Relaxed structures: P63/mmc AuSn(10-10) on Pnma SrHfO3(010)

4 cells of AuSn(10-10) on 3 of SrHfO3(010), with [0001] along [001]; the film is strained by +3.1% and +0.0% in the plane and −2.0% along its normal. The learned potential PET-MAD placed the film on the substrate, for up to three pairs of terminations. DFT then relaxed up to 6 Å on each side of the interface, with the rest of the substrate held and the rest of the film rigid, and the same atoms of each slab alone.

The interface (32 Au, 30 Hf, 90 O, 32 Sn and 30 Sr atoms), relaxed in r2SCAN+rVV10:
214
Lattice="5.7614 0 0 0 17.337 0 0 0 48" pbc="T T F"
O 3.241 2.734 7.232
O 5.402 5.622 7.231
O 3.241 8.513 7.232
O 5.402 11.401 7.231
O 3.241 14.292 7.232
O 5.402 17.18 7.231
Sr 2.999 0.218 7.371
Sr 5.648 3.11 7.375
Sr 2.999 5.997 7.371
Sr 5.648 8.889 7.375
Sr 2.999 11.776 7.371
Sr 5.648 14.668 7.375
O 1.177 1.712 8.993
O 1.706 4.602 8.994
O 1.177 7.491 8.993
O 1.706 10.381 8.994
O 1.177 13.27 8.993
O 1.706 16.16 8.994
Hf 0.015 0.022 9.227
Hf 2.866 2.91 9.227
Hf 0.015 5.801 9.227
Hf 2.866 8.689 9.227
Hf 0.015 11.58 9.227
Hf 2.866 14.468 9.227
O 4.068 1.192 9.515
O 4.577 4.08 9.515
O 4.068 6.971 9.515
O 4.577 9.859 9.515
O 4.068 12.75 9.515
O 4.577 15.638 9.515
O 0.386 0.096 11.31
Sr 5.743 2.741 11.327
O 2.497 2.986 11.31
Sr 2.902 5.629 11.326
O 0.386 5.875 11.31
Sr 5.743 8.52 11.327
O 2.497 8.765 11.31
Sr 2.902 11.408 11.326
O 0.386 11.654 11.31
Sr 5.743 14.299 11.327
O 2.497 14.544 11.31
Sr 2.902 17.187 11.326
O 4.139 1.263 13.05
O 4.503 4.152 13.05
O 4.139 7.042 13.05
O 4.503 9.931 13.05
O 4.139 12.821 13.05
O 4.503 15.71 13.05
Hf 0 0 13.341
Hf 2.881 2.89 13.341
Hf 0 5.779 13.341
Hf 2.881 8.668 13.341
Hf 0 11.558 13.341
Hf 2.881 14.447 13.341
O 1.258 1.627 13.633
O 1.622 4.516 13.633
O 1.258 7.406 13.633
O 1.622 10.295 13.633
O 1.258 13.185 13.633
O 1.622 16.074 13.633
Sr 2.851 0.141 15.378
O 3.273 2.81 15.378
Sr 0.03 3.031 15.378
O 5.369 5.7 15.378
Sr 2.851 5.92 15.378
O 3.273 8.589 15.378
Sr 0.03 8.81 15.378
O 5.369 11.479 15.378
Sr 2.851 11.699 15.378
O 3.273 14.368 15.378
Sr 0.03 14.589 15.378
O 5.369 17.258 15.378
O 1.258 1.627 17.123
O 1.622 4.516 17.123
O 1.258 7.406 17.123
O 1.622 10.295 17.123
O 1.258 13.185 17.123
O 1.622 16.074 17.123
Hf 0 0 17.415
Hf 2.881 2.89 17.415
Hf 0 5.779 17.415
Hf 2.881 8.668 17.415
Hf 0 11.558 17.415
Hf 2.881 14.447 17.415
O 4.139 1.263 17.706
O 4.503 4.152 17.706
O 4.139 7.042 17.706
O 4.503 9.931 17.706
O 4.139 12.821 17.706
O 4.503 15.71 17.706
O 0.393 0.079 19.451
Sr 5.731 2.748 19.451
O 2.488 2.969 19.451
Sr 2.91 5.638 19.451
O 0.393 5.858 19.451
Sr 5.731 8.527 19.451
O 2.488 8.748 19.451
Sr 2.91 11.417 19.451
O 0.393 11.637 19.451
Sr 5.731 14.306 19.451
O 2.488 14.527 19.451
Sr 2.91 17.196 19.451
O 4.492 4.156 21.171
O 4.124 7.037 21.162
O 4.15 12.825 21.171
O 4.518 15.706 21.162
O 4.135 1.26 21.302
O 4.507 9.929 21.302
Hf 2.852 2.89 21.483
Hf 5.746 5.771 21.469
Hf 2.851 8.641 21.482
Hf 0.029 11.559 21.483
Hf 2.896 14.439 21.469
Hf 0.03 17.309 21.482
O 1.6 4.541 21.726
O 1.201 7.428 21.719
O 1.28 13.209 21.727
O 1.679 16.097 21.719
O 1.24 1.641 21.795
O 1.641 10.309 21.795
O 3.212 3.138 23.499
O 3.211 8.393 23.498
O 5.43 11.806 23.498
O 5.431 17.061 23.498
Sr 5.729 3.005 23.556
Sr 2.834 5.801 23.583
O 5.375 5.762 23.58
Sr 5.715 8.653 23.551
Sr 2.913 11.674 23.555
O 3.267 14.431 23.58
Sr 0.047 14.47 23.582
Sr 2.927 17.321 23.551
O 1.443 1.461 24.993
O 1.438 10.13 24.993
O 1.463 15.92 25.25
O 4.335 1.466 25.264
O 1.432 4.343 25.26
O 1.417 7.252 25.25
O 4.307 10.134 25.264
O 1.449 13.012 25.259
Hf 0.041 0.08 25.426
Hf 2.846 2.841 25.437
Hf 2.84 8.749 25.427
Hf 0.035 11.509 25.437
Hf 0.064 5.798 25.567
Hf 2.816 14.466 25.567
O 4.334 4.295 25.843
O 4.333 7.295 25.839
O 4.308 12.963 25.843
O 4.308 15.964 25.839
Sn 4.52 3.735 27.938
Sn 4.513 7.861 27.932
Sn 4.121 12.403 27.938
Sn 4.126 16.531 27.932
Au 0.056 1.303 28.541
Au 2.825 1.628 28.519
Au 2.823 9.971 28.54
Au 0.054 10.295 28.523
Au 0.296 5.801 28.666
Au 2.583 14.469 28.665
Au 3.004 5.797 29.137
Au 5.636 14.466 29.136
Sn 1.457 3.564 29.999
Sn 1.453 8.03 30.001
Sn 1.422 12.232 29.999
Sn 1.425 16.698 30.001
Sn 4.317 1.454 31.127
Sn 4.321 10.123 31.128
Sn 4.489 5.788 31.396
Sn 4.15 14.457 31.395
Au 0.016 3.545 32.477
Au 2.9 3.626 32.455
Au 0.016 8.031 32.479
Au 2.9 7.953 32.454
Au 2.861 12.214 32.479
Au 5.738 12.295 32.452
Au 5.738 16.622 32.452
Au 2.861 16.699 32.481
Sn 1.438 1.455 33.664
Sn 1.438 5.789 33.664
Sn 1.438 10.123 33.664
Sn 1.438 14.457 33.664
Sn 4.32 3.62 34.938
Sn 4.32 7.954 34.938
Sn 4.32 12.288 34.938
Sn 4.32 16.622 34.938
Au 0.002 1.454 36.139
Au 2.882 1.454 36.139
Au 0.002 5.788 36.139
Au 2.882 5.789 36.139
Au 0.002 10.123 36.139
Au 2.882 10.123 36.139
Au 0.002 14.457 36.139
Au 2.882 14.457 36.139
Sn 1.44 3.622 37.252
Sn 1.44 7.956 37.252
Sn 1.44 12.291 37.252
Sn 1.44 16.625 37.252
Sn 4.325 1.474 38.655
Sn 4.325 5.808 38.655
Sn 4.325 10.143 38.655
Sn 4.325 14.477 38.655
Au 2.891 3.644 39.71
Au 5.752 3.641 39.715
Au 2.891 7.978 39.71
Au 5.752 7.975 39.715
Au 2.891 12.312 39.71
Au 5.752 12.309 39.715
Au 2.891 16.647 39.71
Au 5.752 16.644 39.715
Sn 1.442 1.477 40.818
Sn 1.442 5.811 40.818
Sn 1.442 10.145 40.818
Sn 1.442 14.48 40.818

The strained slab of P63/mmc AuSn(10-10) alone (32 Au and 32 Sn atoms), relaxed in r2SCAN+rVV10:
64
Lattice="5.7614 0 0 0 17.337 0 0 0 26.88" pbc="T T F"
Sn 4.32 3.72 6.887
Sn 4.321 8.054 6.887
Sn 4.321 12.388 6.887
Sn 4.321 16.722 6.887
Au 2.873 1.547 8.036
Au 0.006 1.55 8.039
Au 0.006 5.882 8.039
Au 2.873 5.884 8.037
Au 0.004 10.216 8.039
Au 2.871 10.218 8.037
Au 2.872 14.55 8.037
Au 0.004 14.553 8.038
Sn 1.442 3.71 9.071
Sn 1.439 8.044 9.071
Sn 1.437 12.379 9.071
Sn 1.439 16.713 9.071
Sn 4.319 1.457 10.454
Sn 4.319 5.791 10.454
Sn 4.316 10.125 10.455
Sn 4.317 14.46 10.454
Au 0.013 3.621 11.606
Au 2.864 3.621 11.608
Au 0.012 7.956 11.606
Au 2.863 7.954 11.608
Au 0.012 12.289 11.607
Au 2.862 12.29 11.607
Au 0.013 16.623 11.607
Au 2.863 16.625 11.608
Sn 1.436 1.448 12.791
Sn 1.436 5.782 12.791
Sn 1.436 10.116 12.791
Sn 1.436 14.45 12.791
Sn 4.318 3.613 14.066
Sn 4.318 7.947 14.066
Sn 4.318 12.281 14.066
Sn 4.318 16.616 14.066
Au 0 1.447 15.267
Au 2.88 1.447 15.266
Au 0 5.781 15.267
Au 2.88 5.782 15.266
Au 0 10.116 15.267
Au 2.88 10.116 15.266
Au 0 14.45 15.267
Au 2.88 14.45 15.266
Sn 1.438 3.615 16.38
Sn 1.438 7.949 16.38
Sn 1.438 12.284 16.38
Sn 1.438 16.618 16.38
Sn 4.323 1.467 17.782
Sn 4.323 5.801 17.782
Sn 4.323 10.136 17.782
Sn 4.323 14.47 17.782
Au 2.889 3.637 18.838
Au 5.75 3.634 18.842
Au 2.889 7.971 18.838
Au 5.75 7.968 18.842
Au 2.889 12.305 18.838
Au 5.75 12.302 18.842
Au 2.889 16.64 18.838
Au 5.75 16.637 18.842
Sn 1.44 1.47 19.946
Sn 1.44 5.804 19.946
Sn 1.44 10.138 19.946
Sn 1.44 14.473 19.946

The interface (32 Au, 30 Hf, 90 O, 32 Sn and 30 Sr atoms), relaxed in r2SCAN+rVV10:
214
Lattice="5.7614 0 0 0 17.337 0 0 0 48" pbc="T T F"
O 4.234 1.351 7.125
O 4.414 4.239 7.117
O 4.234 7.13 7.125
O 4.414 10.018 7.117
O 4.234 12.909 7.125
O 4.414 15.797 7.117
Hf 5.706 0.008 7.373
Hf 2.937 2.899 7.374
Hf 5.706 5.787 7.373
Hf 2.937 8.678 7.374
Hf 5.706 11.566 7.373
Hf 2.937 14.457 7.374
O 1.383 1.493 7.555
O 1.503 4.384 7.556
O 1.383 7.272 7.555
O 1.503 10.163 7.556
O 1.383 13.051 7.555
O 1.503 15.942 7.556
Sr 2.836 0.076 9.187
Sr 0.044 2.965 9.184
Sr 2.836 5.855 9.187
Sr 0.044 8.744 9.184
Sr 2.836 11.634 9.187
Sr 0.044 14.523 9.184
O 3.25 2.837 9.313
O 5.396 5.722 9.312
O 3.25 8.616 9.313
O 5.396 11.501 9.312
O 3.25 14.395 9.313
O 5.396 17.28 9.312
O 1.238 1.646 11.053
O 1.643 4.537 11.056
O 1.238 7.425 11.053
O 1.643 10.316 11.056
O 1.238 13.204 11.053
O 1.643 16.095 11.056
Hf 2.87 2.878 11.359
Hf 0.008 5.767 11.359
Hf 2.87 8.657 11.359
Hf 0.008 11.546 11.359
Hf 2.87 14.436 11.359
Hf 0.008 17.325 11.359
O 4.139 1.263 11.637
O 4.503 4.152 11.637
O 4.139 7.042 11.637
O 4.503 9.931 11.637
O 4.139 12.821 11.637
O 4.503 15.71 11.637
O 0.393 0.079 13.382
Sr 5.731 2.748 13.382
O 2.488 2.969 13.382
Sr 2.91 5.638 13.382
O 0.393 5.858 13.382
Sr 5.731 8.527 13.382
O 2.488 8.748 13.382
Sr 2.91 11.417 13.382
O 0.393 11.637 13.382
Sr 5.731 14.306 13.382
O 2.488 14.527 13.382
Sr 2.91 17.196 13.382
O 4.139 1.263 15.127
O 4.503 4.152 15.127
O 4.139 7.042 15.127
O 4.503 9.931 15.127
O 4.139 12.821 15.127
O 4.503 15.71 15.127
Hf 0 0 15.419
Hf 2.881 2.89 15.419
Hf 0 5.779 15.419
Hf 2.881 8.668 15.419
Hf 0 11.558 15.419
Hf 2.881 14.447 15.419
O 1.258 1.627 15.71
O 1.622 4.516 15.71
O 1.258 7.406 15.71
O 1.622 10.295 15.71
O 1.258 13.185 15.71
O 1.622 16.074 15.71
Sr 2.851 0.141 17.455
O 3.273 2.81 17.455
Sr 0.03 3.031 17.455
O 5.369 5.7 17.455
Sr 2.851 5.92 17.455
O 3.273 8.589 17.455
Sr 0.03 8.81 17.455
O 5.369 11.479 17.455
Sr 2.851 11.699 17.455
O 3.273 14.368 17.455
Sr 0.03 14.589 17.455
O 5.369 17.258 17.455
O 1.258 1.627 19.201
O 1.622 4.516 19.201
O 1.258 7.406 19.201
O 1.622 10.295 19.201
O 1.258 13.185 19.201
O 1.622 16.074 19.201
Hf 0 0 19.492
Hf 2.881 2.89 19.492
Hf 0 5.779 19.492
Hf 2.881 8.668 19.492
Hf 0 11.558 19.492
Hf 2.881 14.447 19.492
O 4.139 1.263 19.783
O 4.503 4.152 19.783
O 4.139 7.042 19.783
O 4.503 9.931 19.783
O 4.139 12.821 19.783
O 4.503 15.71 19.783
O 0.418 0.075 21.491
Sr 5.735 2.725 21.536
O 2.5 3.006 21.542
Sr 2.896 5.621 21.524
Sr 5.736 8.521 21.528
O 2.479 8.727 21.532
Sr 2.905 11.413 21.495
O 0.406 11.678 21.508
Sr 5.745 14.307 21.505
O 2.489 14.51 21.522
Sr 2.909 17.187 21.496
O 0.36 5.861 21.569
O 4.107 1.221 23.225
O 4.541 9.895 23.237
O 4.518 4.105 23.325
O 4.055 6.995 23.347
O 4.092 12.788 23.261
O 4.529 15.685 23.254
Hf 2.903 14.455 23.53
Hf 0.025 0.005 23.563
Hf 2.884 2.855 23.601
Hf 5.712 5.769 23.614
Hf 2.884 8.734 23.568
Hf 0.012 11.601 23.597
O 1.2 1.69 23.767
O 1.68 10.372 23.792
O 1.676 16.093 23.781
O 1.623 4.527 23.927
O 1.187 7.455 23.917
O 1.238 13.256 23.907
Sr 2.717 6.112 25.429
O 5.352 11.397 25.52
Sr 2.964 11.799 25.456
O 5.456 17.217 25.52
Sr 3.041 17.303 25.453
O 3.291 2.514 25.627
Sr 0.023 2.92 25.575
O 3.218 8.716 25.626
Sr 0.006 8.988 25.612
O 3.316 14.448 25.618
Sr 0.112 14.74 25.635
O 5.272 5.605 25.658
Sn 4.747 5.628 27.753
Sn 3.141 9.478 27.784
Sn 3.274 14.427 27.821
Sn 3.123 2.224 27.851
Au 2.164 4.673 28.259
Au 2.251 16.871 28.646
Au 2.12 12.038 28.711
Au 5.163 8.052 28.85
Au 5.436 3.292 28.91
Au 4.991 12.331 28.87
Au 5.099 16.257 28.875
Au 2.087 7.403 29.052
Sn 0.602 10.135 30.097
Sn 0.804 14.294 30.059
Sn 0.543 1.094 30.155
Sn 0.59 5.559 30.399
Sn 3.531 3.466 31.228
Sn 3.615 7.805 31.343
Sn 3.582 12.128 31.304
Sn 3.574 16.513 31.269
Au 2.099 1.309 32.511
Au 2.102 9.967 32.541
Au 5.005 14.322 32.545
Au 4.963 1.314 32.63
Au 2.144 5.627 32.637
Au 4.98 9.986 32.598
Au 2.139 14.302 32.567
Au 4.947 5.616 32.709
Sn 0.662 3.47 33.774
Sn 0.662 7.804 33.774
Sn 0.662 12.138 33.774
Sn 0.662 16.473 33.774
Sn 3.544 1.301 35.048
Sn 3.544 5.635 35.048
Sn 3.544 9.969 35.048
Sn 3.544 14.304 35.048
Au 2.106 3.47 36.249
Au 4.988 3.469 36.249
Au 2.106 7.804 36.249
Au 4.988 7.804 36.249
Au 2.106 12.138 36.249
Au 4.988 12.138 36.249
Au 2.106 16.472 36.249
Au 4.988 16.472 36.249
Sn 0.664 1.303 37.362
Sn 0.664 5.637 37.362
Sn 0.664 9.972 37.362
Sn 0.664 14.306 37.362
Sn 3.549 3.489 38.765
Sn 3.549 7.824 38.765
Sn 3.549 12.158 38.765
Sn 3.549 16.492 38.765
Au 2.115 1.325 39.82
Au 4.976 1.322 39.825
Au 2.115 5.659 39.82
Au 4.976 5.656 39.825
Au 2.115 9.993 39.82
Au 4.976 9.99 39.825
Au 2.115 14.328 39.82
Au 4.976 14.325 39.825
Sn 0.666 3.492 40.928
Sn 0.666 7.826 40.928
Sn 0.666 12.161 40.928
Sn 0.666 16.495 40.928
